Relaxed structures: I-42d CuPN2(101) on P42/mnm GeO2(100)

2 cells of CuPN2(101) on 3 of GeO2(100), with [010] along [010]; the film is strained by −1.1% and −2.7% in the plane and +1.5% along its normal. The learned potential PET-MAD placed the film on the substrate, for up to three pairs of terminations. DFT then relaxed up to 6 Å on each side of the interface, with the rest of the substrate held and the rest of the film rigid, and the same atoms of each slab alone.

The interface (20 Cu, 24 Ge, 40 N, 48 O and 20 P atoms), relaxed in r2SCAN+rVV10:
152
Lattice="0 4.3996 0 -8.6258 0 0 0 0 51.2" pbc="T T F"
O -5.751 1.603 6.535
O -2.876 1.603 6.535
O -0.001 1.603 6.535
Ge -7.189 2.125 7.507
Ge -4.314 2.125 7.507
Ge -1.438 2.125 7.507
O -5.75 3.203 8.278
O -2.875 3.203 8.278
O 0 3.203 8.278
O -7.188 0.923 8.892
O -4.313 0.923 8.892
O -1.438 0.923 8.892
Ge -5.75 0.002 9.706
Ge -2.875 0.002 9.706
Ge 0 0.002 9.706
O -7.188 3.545 10.55
O -4.312 3.545 10.55
O -1.437 3.545 10.55
O -5.751 1.345 11.057
O -2.875 1.345 11.057
O 0 1.345 11.057
Ge -7.188 2.2 11.909
Ge -4.313 2.2 11.909
Ge -1.438 2.2 11.909
O -5.751 3.055 12.764
O -2.875 3.055 12.764
O 0 3.055 12.764
O -7.188 0.856 13.253
O -4.313 0.856 13.253
O -1.438 0.856 13.253
Ge -5.751 0 14.108
Ge -2.875 0 14.108
Ge 0 0 14.108
O -7.188 3.544 14.964
O -4.313 3.544 14.964
O -1.438 3.544 14.964
O -5.751 1.344 15.453
O -2.875 1.344 15.453
O 0 1.344 15.453
Ge -7.188 2.2 16.308
Ge -4.313 2.2 16.308
Ge -1.438 2.2 16.308
O -5.751 3.055 17.164
O -2.875 3.055 17.164
O 0 3.055 17.164
O -7.188 0.856 17.652
O -4.313 0.856 17.652
O -1.438 0.856 17.652
Ge -5.751 0 18.508
Ge -2.875 0 18.508
Ge 0 0 18.508
O -4.31 3.529 19.321
O -7.2 3.533 19.351
O -1.435 3.532 19.352
O -5.774 1.32 19.866
O -2.846 1.319 19.878
O -0.008 1.323 19.92
Ge -4.314 2.186 20.63
Ge -7.221 2.232 20.752
Ge -1.416 2.218 20.759
O -5.721 3.135 21.435
O -2.902 3.114 21.468
O -0.025 3.139 21.587
O -4.304 1.01 22.067
O -7.169 1.038 22.207
O -1.472 0.973 22.275
Ge -2.913 4.29 22.844
Ge -5.731 4.366 22.758
Ge -0.048 4.398 23.194
O -7.079 3.576 23.639
O -1.582 3.462 23.768
O -4.357 3.834 23.821
Cu -7.345 2.184 24.854
N -0.075 0.888 24.964
Cu -1.785 2.128 25.165
N -2.999 1.226 26.349
P -8.471 0.157 26.415
N -7.257 3.49 26.405
P -4.183 2.343 26.456
N -1.21 3.778 26.94
N -5.533 1.581 27.021
P -2.545 0.133 27.447
P -6.891 2.358 27.473
N -8.107 1.251 27.637
N -3.76 3.443 27.686
Cu -5.267 0.167 28.437
Cu -0.981 2.39 28.418
N -2.323 0.876 28.935
N -6.647 3.073 28.959
Cu -8.006 0.163 29.343
Cu -3.661 2.373 29.384
N -5.195 1.237 30.244
N -0.883 3.439 30.25
P -2.08 0.143 30.382
P -6.401 2.34 30.39
N -7.756 1.57 30.884
N -3.443 3.77 30.884
P -4.787 0.137 31.398
P -0.474 2.337 31.398
N -1.677 1.244 31.533
N -5.99 3.443 31.533
Cu -7.49 0.179 32.401
Cu -3.177 2.379 32.401
N -4.499 0.865 32.847
N -0.186 3.064 32.847
Cu -1.549 0.156 33.294
Cu -5.862 2.356 33.294
N -7.364 1.251 34.174
N -3.051 3.451 34.174
P -4.26 0.138 34.301
P -8.572 2.337 34.301
N -1.304 1.57 34.789
N -5.617 3.77 34.789
P -6.961 0.137 35.303
P -2.648 2.337 35.303
N -3.851 1.244 35.438
N -8.164 3.443 35.438
Cu -1.038 0.179 36.306
Cu -5.351 2.379 36.306
N -6.673 0.865 36.752
N -2.36 3.064 36.752
Cu -3.722 0.156 37.199
Cu -8.035 2.356 37.199
N -0.912 1.251 38.079
N -5.225 3.451 38.079
P -6.433 0.138 38.206
P -2.12 2.337 38.206
N -3.477 1.57 38.694
N -7.79 3.77 38.694
P -0.516 0.137 39.215
P -4.825 2.34 39.226
N -6.034 1.245 39.343
N -1.723 3.442 39.347
Cu -3.25 0.169 40.217
Cu -7.539 2.36 40.203
N -0.248 0.89 40.628
N -4.577 3.071 40.658
Cu -5.923 0.157 41.154
Cu -1.618 2.332 41.196
N -3.11 1.206 41.896
N -7.431 3.425 41.895
P -0.021 0.128 42.107
P -4.274 2.322 42.148
N -1.362 3.753 42.52
N -5.657 1.547 42.608
P -2.639 0.17 43.249
N -8.28 1.272 43.202
P -7.043 2.352 43.157
N -3.866 3.425 43.246
Cu -5.49 4.33 43.883
N -6.757 2.993 44.58
Cu -7.802 0.121 44.679

The strained slab of I-42d CuPN2(101) alone (20 Cu, 40 N and 20 P atoms), relaxed in r2SCAN+rVV10:
80
Lattice="0 4.3996 0 -8.6258 0 0 0 0 33.6" pbc="T T F"
Cu -7.757 2.38 6.85
N -0.133 0.845 7.013
Cu -1.453 2.16 7.637
N -3.04 1.241 8.337
P -8.481 0.174 8.433
P -4.252 2.38 8.357
N -7.267 3.476 8.372
N -5.543 1.567 9.042
N -1.247 3.764 8.951
P -2.613 0.148 9.44
P -6.88 2.341 9.478
N -8.09 1.228 9.693
N -3.784 3.431 9.681
Cu -5.25 0.17 10.428
Cu -0.974 2.385 10.443
N -2.331 0.881 10.933
N -6.662 3.091 10.957
Cu -8.034 0.162 11.369
Cu -3.69 2.367 11.351
N -5.207 1.246 12.249
N -0.897 3.446 12.257
P -2.097 0.151 12.381
P -6.412 2.351 12.384
N -7.767 1.577 12.885
N -3.454 3.777 12.885
P -4.798 0.144 13.399
P -0.485 2.344 13.399
N -1.688 1.25 13.534
N -6.001 3.45 13.534
Cu -7.501 0.186 14.402
Cu -3.188 2.385 14.402
N -4.51 0.871 14.848
N -0.198 3.071 14.848
Cu -1.56 0.163 15.295
Cu -5.873 2.363 15.295
N -7.375 1.258 16.176
N -3.062 3.458 16.176
P -4.271 0.144 16.303
P -8.584 2.344 16.303
N -1.315 1.577 16.79
N -5.628 3.777 16.79
P -6.972 0.144 17.304
P -2.659 2.344 17.304
N -3.862 1.25 17.439
N -8.175 3.45 17.439
Cu -1.049 0.186 18.307
Cu -5.362 2.385 18.307
N -6.684 0.871 18.753
N -2.371 3.071 18.753
Cu -3.733 0.163 19.2
Cu -8.046 2.363 19.2
N -0.923 1.258 20.081
N -5.236 3.458 20.081
P -6.444 0.144 20.207
P -2.131 2.344 20.207
N -3.488 1.577 20.695
N -7.801 3.777 20.695
P -0.527 0.144 21.216
P -4.836 2.347 21.228
N -6.045 1.251 21.345
N -1.734 3.449 21.348
Cu -3.261 0.175 22.218
Cu -7.55 2.366 22.205
N -0.259 0.897 22.629
N -4.588 3.078 22.659
Cu -5.934 0.164 23.156
Cu -1.629 2.339 23.197
N -3.121 1.213 23.897
N -7.442 3.432 23.896
P -0.032 0.134 24.109
P -4.285 2.328 24.15
N -1.373 3.76 24.521
N -5.668 1.553 24.61
P -2.65 0.176 25.25
N -8.291 1.278 25.203
P -7.054 2.358 25.158
N -3.877 3.431 25.247
Cu -5.501 4.337 25.884
N -6.768 2.999 26.581
Cu -7.813 0.127 26.68
